Relaxed structures: P63/m Ti3Se4(10-10) on P63/mmc MoS2(0001)

3 cells of Ti3Se4(10-10) on 12 of MoS2(0001), with [1-210] along [1-210]; the film is strained by +2.7% and −3.4% in the plane and +0.1% along its normal. The learned potential PET-MAD placed the film on the substrate, for up to three pairs of terminations. DFT then relaxed up to 6 Å on each side of the interface, with the rest of the substrate held and the rest of the film rigid, and the same atoms of each slab alone.

The interface (48 Mo, 96 S, 48 Se and 36 Ti atoms), relaxed in r2SCAN+rVV10:
228
Lattice="-4.7622 -8.2483 0 9.5243 -5.4989 0 0 0 53.76" pbc="T T F"
S 1.586 -10.08 7.325
S 4.761 -10.08 7.325
S -3.176 -7.33 7.325
S -0.001 -7.33 7.325
S 3.174 -7.33 7.325
S 6.348 -7.33 7.325
S -1.589 -4.581 7.325
S 1.586 -4.581 7.325
S 4.761 -4.581 7.325
S 7.936 -4.581 7.325
S -0.001 -1.832 7.325
S 3.174 -1.832 7.325
Mo 4.76 -11.914 8.881
Mo -0.002 -9.164 8.881
Mo 3.173 -9.164 8.881
Mo 6.347 -9.164 8.881
Mo -1.59 -6.415 8.881
Mo 1.585 -6.415 8.881
Mo 4.76 -6.415 8.881
Mo 7.935 -6.415 8.881
Mo -0.002 -3.666 8.881
Mo 3.173 -3.666 8.881
Mo 6.347 -3.666 8.881
Mo 1.585 -0.916 8.881
S 1.585 -10.079 10.436
S 4.76 -10.079 10.436
S -3.177 -7.33 10.436
S -0.002 -7.33 10.436
S 3.173 -7.33 10.436
S 6.347 -7.33 10.436
S -1.589 -4.58 10.436
S 1.585 -4.58 10.436
S 4.76 -4.58 10.436
S 7.935 -4.581 10.436
S -0.002 -1.831 10.436
S 3.173 -1.831 10.436
S 4.762 -11.914 13.486
S 0 -9.165 13.486
S 3.175 -9.165 13.486
S 6.349 -9.165 13.486
S -1.587 -6.415 13.486
S 1.587 -6.415 13.486
S 4.762 -6.415 13.486
S 7.937 -6.415 13.486
S 0 -3.666 13.486
S 3.175 -3.666 13.486
S 6.349 -3.666 13.486
S 1.587 -0.917 13.486
Mo 1.587 -10.081 15.042
Mo 4.762 -10.081 15.042
Mo -3.175 -7.332 15.042
Mo 0 -7.332 15.042
Mo 3.175 -7.332 15.042
Mo 6.349 -7.332 15.042
Mo -1.587 -4.582 15.042
Mo 1.587 -4.582 15.042
Mo 4.762 -4.582 15.042
Mo 7.937 -4.582 15.042
Mo 0 -1.833 15.042
Mo 3.175 -1.833 15.042
S 4.762 -11.914 16.598
S 0 -9.165 16.598
S 3.175 -9.165 16.598
S 6.349 -9.165 16.598
S -1.587 -6.415 16.598
S 1.587 -6.415 16.598
S 4.762 -6.415 16.598
S 7.937 -6.415 16.598
S 0 -3.666 16.598
S 3.175 -3.666 16.598
S 6.349 -3.666 16.598
S 1.587 -0.917 16.598
S 1.587 -10.081 19.687
S 4.762 -10.081 19.687
S -3.175 -7.332 19.687
S 0 -7.332 19.687
S 3.175 -7.332 19.687
S 6.349 -7.332 19.687
S -1.587 -4.582 19.687
S 1.587 -4.582 19.687
S 4.762 -4.582 19.687
S 7.937 -4.582 19.687
S 0 -1.833 19.687
S 3.175 -1.833 19.687
Mo 4.762 -11.914 21.243
Mo 0 -9.165 21.243
Mo 3.175 -9.165 21.243
Mo 6.349 -9.165 21.243
Mo -1.587 -6.415 21.243
Mo 1.587 -6.415 21.243
Mo 4.762 -6.415 21.243
Mo 7.937 -6.415 21.243
Mo 0 -3.666 21.243
Mo 3.175 -3.666 21.243
Mo 6.349 -3.666 21.243
Mo 1.587 -0.917 21.243
S 1.587 -10.081 22.799
S 4.762 -10.081 22.799
S -3.175 -7.332 22.799
S 0 -7.332 22.799
S 3.175 -7.332 22.799
S 6.349 -7.332 22.799
S -1.587 -4.582 22.799
S 1.587 -4.582 22.799
S 4.762 -4.582 22.799
S 7.937 -4.582 22.799
S 0 -1.833 22.799
S 3.175 -1.833 22.799
S 4.758 -11.914 25.897
S -3.168 -9.154 25.905
S 3.168 -9.189 25.854
S 6.357 -9.175 25.867
S -0.021 -9.147 25.899
S -1.592 -6.417 25.895
S 1.579 -6.388 25.884
S 4.759 -6.384 25.855
S 7.984 -6.399 25.877
S 0.013 -3.671 25.938
S 3.155 -3.651 25.911
S 6.351 -3.67 25.887
Mo 1.572 -10.082 27.426
Mo 4.757 -10.073 27.436
Mo 3.179 -7.336 27.39
Mo 6.37 -7.311 27.374
Mo 4.75 -4.567 27.447
Mo 3.172 -12.825 27.459
Mo -1.604 -10.066 27.467
Mo -3.181 -7.323 27.462
Mo -0.003 -7.303 27.453
Mo -1.597 -4.59 27.454
Mo 1.598 -4.584 27.469
Mo 0.016 -1.824 27.47
S 3.151 -9.169 28.934
S 1.579 -11.9 29.009
S 4.754 -11.895 29.014
S -3.175 -9.144 29.033
S 0.005 -9.146 29.007
S 6.351 -9.08 28.97
S -1.594 -6.413 29.005
S 1.663 -6.421 29.01
S 4.753 -6.416 28.984
S 7.92 -6.447 29.006
S 3.173 -3.666 29.056
S -0.135 -3.603 29.179
Ti 1.622 -4.647 30.84
Ti 7.824 -8.288 31.091
Ti 4.715 -6.305 31.374
Se 0.325 -6.586 31.781
Se -2.764 -4.895 31.812
Se 3.611 -8.374 31.889
Se 0.521 -2.734 32.344
Se 6.941 -6.362 32.462
Se 3.569 -4.436 32.47
Ti 5.777 -8.557 33.239
Ti 2.366 -6.591 33.234
Ti -0.689 -4.803 33.251
Se 4.596 -10.354 34.715
Se 1.389 -8.499 34.712
Se -1.762 -6.664 34.728
Se 4.439 -6.915 34.934
Se 7.64 -8.74 34.972
Se 1.258 -5.065 34.968
Se 9.406 -5.65 35.124
Se 6.221 -3.815 35.121
Ti 0.599 -2.59 35.124
Se 3.055 -1.971 35.132
Ti 6.937 -6.25 35.161
Ti 3.75 -4.41 35.156
Ti 5.799 -11.901 36.331
Ti 2.626 -10.054 36.311
Ti -0.557 -8.226 36.334
Ti 5.495 -8.752 36.475
Ti 2.328 -6.921 36.474
Ti -0.853 -5.092 36.506
Ti 9.112 -6.164 37.623
Ti 5.937 -4.331 37.623
Ti 2.762 -2.498 37.623
Se 6.648 -6.763 37.653
Se 3.473 -4.93 37.653
Se 0.298 -3.097 37.653
Se 3.676 -11.895 37.836
Se 0.501 -10.062 37.836
Se -2.674 -8.229 37.836
Se 6.72 -10.302 38.104
Se 3.546 -8.469 38.104
Se 0.371 -6.636 38.104
Ti 5.622 -12.189 39.548
Ti 2.447 -10.356 39.548
Ti -0.728 -8.523 39.548
Se 9.164 -6.058 40.267
Se 5.989 -4.225 40.267
Se 2.814 -2.392 40.267
Se 4.518 -10.434 41.067
Se 1.343 -8.601 41.067
Se -1.831 -6.768 41.067
Ti 3.293 -12.55 41.787
Ti 0.118 -10.717 41.787
Ti -3.057 -8.884 41.787
Se 7 -6.136 43.363
Se 3.825 -4.303 43.363
Se 0.65 -2.47 43.363
Se 5.282 -12.774 43.47
Se 2.107 -10.941 43.47
Se 7.1 -9.627 43.465
Se -1.067 -9.108 43.47
Se 3.926 -7.794 43.465
Se 0.751 -5.961 43.465
Ti 4.611 -10.275 43.654
Ti 1.436 -8.442 43.654
Ti -1.739 -6.609 43.654
Ti 3.194 -12.732 45.043
Ti 0.02 -10.899 45.043
Ti -3.155 -9.066 45.043
Ti 8.184 -7.75 44.981
Ti 5.01 -5.917 44.981
Ti 1.835 -4.084 44.981
Ti 6.818 -10.114 45.849
Ti 3.643 -8.281 45.849
Ti 0.468 -6.448 45.849
Se 4.359 -10.71 46.188
Se 1.184 -8.877 46.188
Se -1.991 -7.044 46.188
Se 6.065 -7.752 46.576
Se 9.153 -6.073 46.596
Se 2.89 -5.919 46.576
Se 5.978 -4.24 46.596
Se -0.285 -4.086 46.576
Se 2.804 -2.407 46.596

The strained slab of P63/m Ti3Se4(10-10) alone (48 Se and 36 Ti atoms), relaxed in r2SCAN+rVV10:
84
Lattice="-4.7622 -8.2483 0 9.5243 -5.4989 0 0 0 28.8" pbc="T T F"
Ti 4.387 -6.275 6.667
Ti 1.813 -4.789 6.667
Se 3.478 -8.468 6.995
Se 0.367 -6.672 6.996
Se 6.907 -9.935 7.117
Se 6.594 -6.058 7.857
Se 0.896 -2.769 7.856
Ti 8.021 -8.005 7.997
Se 3.752 -4.403 8.083
Ti 5.404 -8.352 8.623
Ti 2.477 -6.61 8.611
Ti -0.495 -4.946 8.624
Se 4.548 -10.317 10.123
Se -1.771 -6.668 10.123
Se 1.386 -8.496 10.172
Se 7.605 -8.727 10.339
Se 4.393 -6.886 10.414
Se 1.28 -5.089 10.414
Ti 6.892 -6.227 10.579
Se 9.382 -5.648 10.564
Se 6.217 -3.786 10.604
Ti 0.603 -2.596 10.58
Se 3.053 -1.959 10.604
Ti 3.761 -4.387 10.653
Ti 5.789 -11.867 11.742
Ti 2.617 -10.047 11.771
Ti -0.574 -8.205 11.771
Ti 5.471 -8.746 11.921
Ti -0.868 -5.086 11.922
Ti 2.303 -6.913 11.951
Se 6.628 -6.758 13.1
Ti 9.092 -6.159 13.07
Se 3.453 -4.925 13.1
Ti 5.917 -4.326 13.07
Se 0.278 -3.092 13.1
Ti 2.742 -2.493 13.07
Se 3.656 -11.89 13.283
Se 0.481 -10.057 13.283
Se -2.694 -8.224 13.283
Se 6.7 -10.296 13.551
Se 3.526 -8.463 13.551
Se 0.351 -6.63 13.551
Ti 5.601 -12.183 14.995
Ti 2.427 -10.35 14.995
Ti -0.748 -8.517 14.995
Se 9.143 -6.053 15.714
Se 5.969 -4.22 15.714
Se 2.794 -2.387 15.714
Se 4.498 -10.429 16.514
Se 1.323 -8.596 16.514
Se -1.852 -6.763 16.514
Ti 3.273 -12.544 17.234
Ti 0.098 -10.711 17.234
Ti -3.077 -8.878 17.234
Se 6.98 -6.131 18.811
Se 3.805 -4.298 18.811
Se 0.63 -2.465 18.811
Se 5.262 -12.768 18.917
Se 2.087 -10.935 18.917
Se 7.08 -9.622 18.912
Se -1.087 -9.103 18.917
Se 3.906 -7.789 18.912
Se 0.731 -5.956 18.912
Ti 4.59 -10.269 19.102
Ti 1.416 -8.437 19.102
Ti -1.759 -6.603 19.102
Ti 8.164 -7.745 20.428
Ti 4.989 -5.912 20.428
Ti 1.815 -4.079 20.428
Ti 3.174 -12.726 20.49
Ti 0 -10.893 20.49
Ti -3.175 -9.061 20.49
Ti 6.798 -10.109 21.296
Ti 3.623 -8.276 21.296
Ti 0.448 -6.443 21.296
Se 4.338 -10.705 21.635
Se 1.164 -8.872 21.635
Se -2.011 -7.039 21.635
Se 6.045 -7.746 22.023
Se 9.133 -6.068 22.044
Se 2.87 -5.913 22.023
Se 5.958 -4.235 22.044
Se -0.305 -4.08 22.023
Se 2.783 -2.402 22.044

The interface (48 Mo, 96 S, 48 Se and 36 Ti atoms), relaxed in r2SCAN+rVV10:
228
Lattice="-4.7622 -8.2483 0 9.5243 -5.4989 0 0 0 53.76" pbc="T T F"
S 1.586 -10.08 6.943
S 4.761 -10.08 6.943
S -3.176 -7.33 6.943
S -0.001 -7.33 6.943
S 3.174 -7.33 6.943
S 6.348 -7.33 6.943
S -1.589 -4.581 6.943
S 1.586 -4.581 6.943
S 4.761 -4.581 6.943
S 7.936 -4.581 6.943
S -0.001 -1.832 6.943
S 3.174 -1.832 6.943
Mo 4.76 -11.914 8.499
Mo -0.002 -9.164 8.499
Mo 3.173 -9.164 8.499
Mo 6.347 -9.164 8.499
Mo -1.59 -6.415 8.499
Mo 1.585 -6.415 8.499
Mo 4.76 -6.415 8.499
Mo 7.935 -6.415 8.499
Mo -0.002 -3.666 8.499
Mo 3.173 -3.666 8.499
Mo 6.347 -3.666 8.499
Mo 1.585 -0.916 8.499
S 1.585 -10.079 10.055
S 4.76 -10.079 10.055
S -3.177 -7.33 10.055
S -0.002 -7.33 10.055
S 3.173 -7.33 10.055
S 6.347 -7.33 10.055
S -1.589 -4.58 10.055
S 1.585 -4.58 10.055
S 4.76 -4.58 10.055
S 7.935 -4.581 10.055
S -0.002 -1.831 10.055
S 3.173 -1.831 10.055
S 4.762 -11.914 13.104
S 0 -9.165 13.104
S 3.175 -9.165 13.104
S 6.349 -9.165 13.104
S -1.587 -6.415 13.104
S 1.587 -6.415 13.104
S 4.762 -6.415 13.104
S 7.937 -6.415 13.104
S 0 -3.666 13.104
S 3.175 -3.666 13.104
S 6.349 -3.666 13.104
S 1.587 -0.917 13.104
Mo 1.587 -10.081 14.66
Mo 4.762 -10.081 14.66
Mo -3.175 -7.332 14.66
Mo 0 -7.332 14.66
Mo 3.175 -7.332 14.66
Mo 6.349 -7.332 14.66
Mo -1.587 -4.582 14.66
Mo 1.587 -4.582 14.66
Mo 4.762 -4.582 14.66
Mo 7.937 -4.582 14.66
Mo 0 -1.833 14.66
Mo 3.175 -1.833 14.66
S 4.762 -11.914 16.216
S 0 -9.165 16.216
S 3.175 -9.165 16.216
S 6.349 -9.165 16.216
S -1.587 -6.415 16.216
S 1.587 -6.415 16.216
S 4.762 -6.415 16.216
S 7.937 -6.415 16.216
S 0 -3.666 16.216
S 3.175 -3.666 16.216
S 6.349 -3.666 16.216
S 1.587 -0.917 16.216
S 1.587 -10.081 19.306
S 4.762 -10.081 19.306
S -3.175 -7.332 19.306
S 0 -7.332 19.306
S 3.175 -7.332 19.306
S 6.349 -7.332 19.306
S -1.587 -4.582 19.306
S 1.587 -4.582 19.306
S 4.762 -4.582 19.306
S 7.937 -4.582 19.306
S 0 -1.833 19.306
S 3.175 -1.833 19.306
Mo 4.762 -11.914 20.861
Mo 0 -9.165 20.861
Mo 3.175 -9.165 20.861
Mo 6.349 -9.165 20.861
Mo -1.587 -6.415 20.861
Mo 1.587 -6.415 20.861
Mo 4.762 -6.415 20.861
Mo 7.937 -6.415 20.861
Mo 0 -3.666 20.861
Mo 3.175 -3.666 20.861
Mo 6.349 -3.666 20.861
Mo 1.587 -0.917 20.861
S 1.587 -10.081 22.417
S 4.762 -10.081 22.417
S -3.175 -7.332 22.417
S 0 -7.332 22.417
S 3.175 -7.332 22.417
S 6.349 -7.332 22.417
S -1.587 -4.582 22.417
S 1.587 -4.582 22.417
S 4.762 -4.582 22.417
S 7.937 -4.582 22.417
S 0 -1.833 22.417
S 3.175 -1.833 22.417
S -1.587 -6.422 25.446
S 4.757 -11.908 25.457
S 0.01 -9.17 25.456
S 3.18 -9.159 25.466
S 6.354 -9.156 25.462
S 1.598 -6.415 25.459
S 4.765 -6.418 25.483
S 7.936 -6.415 25.468
S 0.006 -3.663 25.452
S 3.187 -3.664 25.465
S 6.348 -3.673 25.467
S 1.591 -0.92 25.457
Mo 3.176 -12.829 27.019
Mo -1.581 -10.077 27.016
Mo 1.596 -10.085 27.017
Mo 4.767 -10.076 27.015
Mo -3.178 -7.333 27.005
Mo 0.002 -7.334 27.003
Mo 3.176 -7.333 27.031
Mo 6.357 -7.331 27.032
Mo -1.579 -4.59 27.001
Mo 1.591 -4.575 27.007
Mo 4.762 -4.584 27.031
Mo 0.006 -1.833 27.014
S -1.593 -6.43 28.549
S 4.763 -11.904 28.56
S -3.171 -9.16 28.573
S 0.016 -9.162 28.56
S 3.18 -9.169 28.581
S 6.376 -9.175 28.562
S 1.574 -6.399 28.558
S 4.762 -6.421 28.603
S 7.954 -6.414 28.579
S 0.001 -3.669 28.562
S 3.17 -3.655 28.576
S 6.35 -3.671 28.573
Se 5.23 -9.234 31.744
Se 2.072 -7.408 31.743
Se -1.093 -5.538 31.749
Se 2.189 -10.851 31.756
Se -1.009 -9.029 31.76
Se -4.155 -7.211 31.76
Se 6.975 -6.222 32.117
Se 3.807 -4.393 32.117
Se 0.627 -2.559 32.124
Ti 7.666 -8.676 32.349
Ti 4.499 -6.853 32.323
Ti 1.336 -5.019 32.353
Ti 3.369 -12.477 33.281
Ti 0.192 -10.645 33.284
Ti -2.984 -8.814 33.303
Ti 6.333 -11.003 33.357
Ti 3.163 -9.167 33.371
Ti -0.013 -7.338 33.354
Ti 6.737 -6.637 34.653
Ti 3.567 -4.806 34.653
Ti 0.387 -2.975 34.658
Se 7.421 -9.112 34.77
Se 4.254 -7.276 34.757
Se 1.08 -5.451 34.772
Se 9.228 -5.989 34.872
Se 6.058 -4.152 34.867
Se 2.882 -2.325 34.873
Se 4.336 -10.807 34.965
Se 1.155 -8.97 34.965
Se -2.013 -7.134 34.967
Ti 3.275 -12.639 36.559
Ti 0.1 -10.806 36.559
Ti -3.075 -8.973 36.559
Se 6.813 -6.506 37.278
Se 3.638 -4.673 37.278
Se 0.463 -2.84 37.278
Se 5.346 -12.718 38.078
Se 2.171 -10.885 38.078
Se -1.004 -9.052 38.078
Ti 8.889 -6.588 38.798
Ti 5.714 -4.755 38.798
Ti 2.539 -2.922 38.798
Se 7.802 -8.472 40.245
Se 4.627 -6.639 40.245
Se 1.452 -4.806 40.245
Se 7.663 -5.037 40.508
Se 4.488 -3.205 40.508
Se 1.313 -1.371 40.508
Ti 2.241 -10.784 40.727
Se 4.701 -10.18 40.697
Ti -0.934 -8.951 40.727
Se 1.526 -8.347 40.697
Ti -4.109 -7.118 40.727
Se -1.649 -6.514 40.697
Ti 5.864 -8.177 41.875
Ti 2.69 -6.344 41.875
Ti -0.485 -4.511 41.875
Ti 8.705 -6.904 42.038
Ti 5.53 -5.071 42.038
Ti 2.355 -3.238 42.038
Se 1.93 -11.318 43.205
Ti 4.395 -10.715 43.156
Se -1.245 -9.486 43.205
Ti 1.22 -8.882 43.156
Se -4.419 -7.652 43.205
Ti -1.955 -7.049 43.156
Se 3.723 -8.215 43.394
Se 0.548 -6.382 43.394
Se -2.626 -4.549 43.394
Se 6.76 -6.614 43.657
Se 3.585 -4.781 43.657
Se 0.41 -2.948 43.657
Ti 5.673 -8.492 45.154
Ti 2.498 -6.659 45.154
Ti -0.676 -4.826 45.154
Se 4.413 -10.7 45.854
Se 1.238 -8.867 45.854
Se -1.937 -7.034 45.854
Se 7.791 -8.496 46.683
Se 4.616 -6.663 46.683
Se 1.441 -4.83 46.683
Ti 3.449 -8.701 46.93
Ti 0.275 -6.868 46.93
Ti -2.9 -5.035 46.93

The strained slab of P63/m Ti3Se4(10-10) alone (48 Se and 36 Ti atoms), relaxed in r2SCAN+rVV10:
84
Lattice="-4.7622 -8.2483 0 9.5243 -5.4989 0 0 0 28.8" pbc="T T F"
Se 5.353 -12.709 6.803
Se 2.178 -10.876 6.803
Se 5.246 -9.229 6.769
Se -0.997 -9.043 6.803
Se 2.071 -7.396 6.769
Se -1.104 -5.563 6.769
Se 6.971 -6.241 7.19
Se 3.796 -4.408 7.191
Se 0.621 -2.575 7.19
Ti 7.669 -8.698 7.424
Ti 4.494 -6.865 7.424
Ti 1.319 -5.032 7.424
Ti 3.364 -12.489 8.344
Ti 0.189 -10.656 8.344
Ti -2.986 -8.823 8.344
Ti 6.331 -11.016 8.408
Ti 3.156 -9.183 8.408
Ti -0.019 -7.35 8.408
Ti 6.733 -6.654 9.723
Ti 3.558 -4.821 9.723
Ti 0.383 -2.988 9.723
Se 7.418 -9.133 9.84
Se 4.243 -7.3 9.84
Se 1.068 -5.467 9.84
Se 9.228 -5.998 9.931
Se 6.053 -4.165 9.931
Se 2.878 -2.332 9.931
Se 4.331 -10.813 10.014
Se 1.157 -8.98 10.014
Se -2.018 -7.147 10.014
Ti 3.275 -12.644 11.62
Ti 0.1 -10.811 11.62
Ti -3.075 -8.978 11.62
Se 6.813 -6.511 12.338
Se 3.638 -4.678 12.338
Se 0.464 -2.845 12.338
Se 5.346 -12.722 13.138
Se 2.171 -10.889 13.138
Se -1.004 -9.056 13.138
Ti 8.889 -6.593 13.858
Ti 5.714 -4.76 13.858
Ti 2.539 -2.927 13.858
Se 7.802 -8.477 15.306
Se 4.627 -6.644 15.306
Se 1.452 -4.811 15.306
Se 7.663 -5.042 15.568
Se 4.488 -3.209 15.568
Se 1.313 -1.376 15.568
Ti 2.241 -10.789 15.787
Se 4.701 -10.185 15.758
Ti -0.934 -8.956 15.787
Se 1.526 -8.352 15.758
Ti -4.109 -7.123 15.787
Se -1.649 -6.519 15.758
Ti 5.864 -8.182 16.936
Ti 2.69 -6.349 16.936
Ti -0.485 -4.516 16.936
Ti 8.705 -6.908 17.098
Ti 5.53 -5.075 17.098
Ti 2.355 -3.242 17.098
Ti 4.395 -10.719 18.216
Ti 1.22 -8.886 18.216
Ti -1.955 -7.053 18.216
Se 1.93 -11.323 18.265
Se -1.245 -9.49 18.265
Se -4.419 -7.657 18.265
Se 3.723 -8.22 18.454
Se 0.549 -6.387 18.454
Se -2.626 -4.554 18.454
Se 6.76 -6.619 18.718
Se 3.585 -4.786 18.718
Se 0.411 -2.953 18.718
Ti 5.673 -8.496 20.214
Ti 2.499 -6.664 20.214
Ti -0.676 -4.831 20.214
Se 4.413 -10.705 20.914
Se 1.238 -8.872 20.914
Se -1.936 -7.039 20.914
Se 4.616 -6.668 21.744
Se 1.441 -4.835 21.744
Se -1.734 -3.002 21.744
Ti 3.45 -8.706 21.99
Ti 0.275 -6.873 21.99
Ti -2.9 -5.04 21.99

The interface (48 Mo, 96 S, 48 Se and 36 Ti atoms), relaxed in r2SCAN+rVV10:
228
Lattice="-4.7622 -8.2483 0 9.5243 -5.4989 0 0 0 56" pbc="T T F"
S 1.586 -10.08 6.662
S 4.761 -10.08 6.662
S -3.176 -7.33 6.662
S -0.001 -7.33 6.662
S 3.174 -7.33 6.662
S 6.348 -7.33 6.662
S -1.589 -4.581 6.662
S 1.586 -4.581 6.662
S 4.761 -4.581 6.662
S 7.936 -4.581 6.662
S -0.001 -1.832 6.662
S 3.174 -1.832 6.662
Mo 4.76 -11.914 8.217
Mo -0.002 -9.164 8.217
Mo 3.173 -9.164 8.217
Mo 6.347 -9.164 8.217
Mo -1.59 -6.415 8.217
Mo 1.585 -6.415 8.217
Mo 4.76 -6.415 8.217
Mo 7.935 -6.415 8.217
Mo -0.002 -3.666 8.217
Mo 3.173 -3.666 8.217
Mo 6.347 -3.666 8.217
Mo 1.585 -0.916 8.217
S 1.585 -10.079 9.773
S 4.76 -10.079 9.773
S -3.177 -7.33 9.773
S -0.002 -7.33 9.773
S 3.173 -7.33 9.773
S 6.347 -7.33 9.773
S -1.589 -4.58 9.773
S 1.585 -4.58 9.773
S 4.76 -4.58 9.773
S 7.935 -4.581 9.773
S -0.002 -1.831 9.773
S 3.173 -1.831 9.773
S 4.762 -11.914 12.823
S 0 -9.165 12.823
S 3.175 -9.165 12.823
S 6.349 -9.165 12.823
S -1.587 -6.415 12.823
S 1.587 -6.415 12.823
S 4.762 -6.415 12.823
S 7.937 -6.415 12.823
S 0 -3.666 12.823
S 3.175 -3.666 12.823
S 6.349 -3.666 12.823
S 1.587 -0.917 12.823
Mo 1.587 -10.081 14.378
Mo 4.762 -10.081 14.378
Mo -3.175 -7.332 14.378
Mo 0 -7.332 14.378
Mo 3.175 -7.332 14.378
Mo 6.349 -7.332 14.378
Mo -1.587 -4.582 14.378
Mo 1.587 -4.582 14.378
Mo 4.762 -4.582 14.378
Mo 7.937 -4.582 14.378
Mo 0 -1.833 14.378
Mo 3.175 -1.833 14.378
S 4.762 -11.914 15.934
S 0 -9.165 15.934
S 3.175 -9.165 15.934
S 6.349 -9.165 15.934
S -1.587 -6.415 15.934
S 1.587 -6.415 15.934
S 4.762 -6.415 15.934
S 7.937 -6.415 15.934
S 0 -3.666 15.934
S 3.175 -3.666 15.934
S 6.349 -3.666 15.934
S 1.587 -0.917 15.934
S 1.587 -10.081 19.024
S 4.762 -10.081 19.024
S -3.175 -7.332 19.024
S 0 -7.332 19.024
S 3.175 -7.332 19.024
S 6.349 -7.332 19.024
S -1.587 -4.582 19.024
S 1.587 -4.582 19.024
S 4.762 -4.582 19.024
S 7.937 -4.582 19.024
S 0 -1.833 19.024
S 3.175 -1.833 19.024
Mo 4.762 -11.914 20.579
Mo 0 -9.165 20.579
Mo 3.175 -9.165 20.579
Mo 6.349 -9.165 20.579
Mo -1.587 -6.415 20.579
Mo 1.587 -6.415 20.579
Mo 4.762 -6.415 20.579
Mo 7.937 -6.415 20.579
Mo 0 -3.666 20.579
Mo 3.175 -3.666 20.579
Mo 6.349 -3.666 20.579
Mo 1.587 -0.917 20.579
S 1.587 -10.081 22.135
S 4.762 -10.081 22.135
S -3.175 -7.332 22.135
S 0 -7.332 22.135
S 3.175 -7.332 22.135
S 6.349 -7.332 22.135
S -1.587 -4.582 22.135
S 1.587 -4.582 22.135
S 4.762 -4.582 22.135
S 7.937 -4.582 22.135
S 0 -1.833 22.135
S 3.175 -1.833 22.135
S 1.581 -11.908 25.207
S 4.763 -11.913 25.202
S -3.174 -9.162 25.218
S -0.004 -9.158 25.215
S 3.174 -9.156 25.201
S 6.355 -9.157 25.203
S -1.587 -6.41 25.214
S 1.581 -6.405 25.215
S 4.761 -6.403 25.208
S 7.94 -6.413 25.209
S 0.003 -3.658 25.218
S 3.171 -3.658 25.22
Mo 3.171 -12.825 26.758
Mo -1.588 -10.074 26.776
Mo 1.589 -10.075 26.761
Mo 4.766 -10.076 26.752
Mo -3.178 -7.326 26.767
Mo -0.001 -7.326 26.773
Mo 3.174 -7.322 26.759
Mo 6.348 -7.324 26.76
Mo -1.589 -4.574 26.766
Mo 1.586 -4.576 26.776
Mo 4.761 -4.574 26.769
Mo -0.001 -1.826 26.773
S 1.59 -11.906 28.32
S 4.752 -11.908 28.307
S -3.176 -9.155 28.331
S 0.008 -9.163 28.324
S 3.185 -9.157 28.295
S 6.346 -9.154 28.312
S -1.594 -6.405 28.317
S 1.589 -6.413 28.328
S 4.762 -6.41 28.32
S 7.932 -6.406 28.32
S -0.004 -3.659 28.33
S 3.176 -3.66 28.331
Se 5.943 -10.961 31.393
Se -0.515 -7.498 31.41
Se 2.469 -9.647 31.488
Ti 4.333 -10.046 32.982
Ti 1.177 -8.252 32.981
Ti -1.973 -6.359 32.985
Se 3.349 -11.826 34.393
Se 0.144 -9.988 34.401
Se -3.014 -8.134 34.375
Se 6.418 -10.129 34.638
Se 3.259 -8.279 34.595
Se 0.084 -6.46 34.62
Se 8.176 -7.108 34.785
Se 4.998 -5.276 34.779
Se 1.812 -3.435 34.783
Ti 5.732 -7.691 35.023
Ti 2.541 -5.842 35.024
Ti -0.642 -4.026 35.017
Ti 4.564 -13.374 36.016
Ti 1.384 -11.539 36.008
Ti -1.81 -9.694 36.013
Ti 4.252 -10.207 36.16
Ti 1.089 -8.38 36.156
Ti -2.09 -6.549 36.163
Ti 7.864 -7.628 37.301
Ti 4.696 -5.79 37.299
Ti 1.526 -3.966 37.301
Se 5.392 -8.24 37.444
Se 2.225 -6.413 37.442
Se -0.95 -4.577 37.442
Se 7.198 -5.128 37.518
Se 4.023 -3.292 37.515
Se 0.845 -1.466 37.522
Se 5.476 -11.765 37.778
Se 2.301 -9.932 37.778
Se -0.873 -8.099 37.778
Ti 9.154 -5.412 39.222
Ti 5.979 -3.579 39.222
Ti 2.804 -1.746 39.222
Se 7.93 -7.527 39.941
Se 4.755 -5.694 39.941
Se 1.58 -3.861 39.941
Se 3.288 -11.905 40.74
Se 0.113 -10.072 40.74
Se -3.062 -8.239 40.74
Ti 6.831 -5.776 41.461
Ti 3.656 -3.943 41.461
Ti 0.481 -2.11 41.461
Se 5.744 -7.66 42.908
Se 2.569 -5.827 42.908
Se -0.606 -3.994 42.908
Se 8.78 -6.058 43.17
Se 5.605 -4.225 43.17
Se 2.43 -2.392 43.17
Ti 3.335 -11.827 43.412
Se 5.818 -11.201 43.36
Ti 0.16 -9.994 43.412
Se 2.643 -9.368 43.36
Ti -3.014 -8.161 43.412
Se -0.532 -7.535 43.36
Ti 6.974 -9.195 44.559
Ti 3.799 -7.362 44.559
Ti 0.624 -5.529 44.559
Ti 6.65 -6.084 44.687
Ti 3.475 -4.251 44.687
Ti 0.3 -2.418 44.687
Ti 5.498 -11.752 45.698
Ti 2.324 -9.919 45.698
Ti -0.851 -8.086 45.698
Se 3.048 -12.329 45.94
Se -0.127 -10.496 45.94
Se -3.302 -8.663 45.94
Se 4.794 -9.309 46.19
Se 1.619 -7.476 46.19
Se -1.556 -5.643 46.19
Se 7.9 -7.588 46.333
Se 4.725 -5.755 46.333
Se 1.55 -3.922 46.333
Ti 6.902 -9.316 47.793
Ti 3.727 -7.484 47.793
Ti 0.553 -5.65 47.793
Se 5.424 -8.21 49.384
Se 2.249 -6.377 49.384
Se -0.926 -4.544 49.384
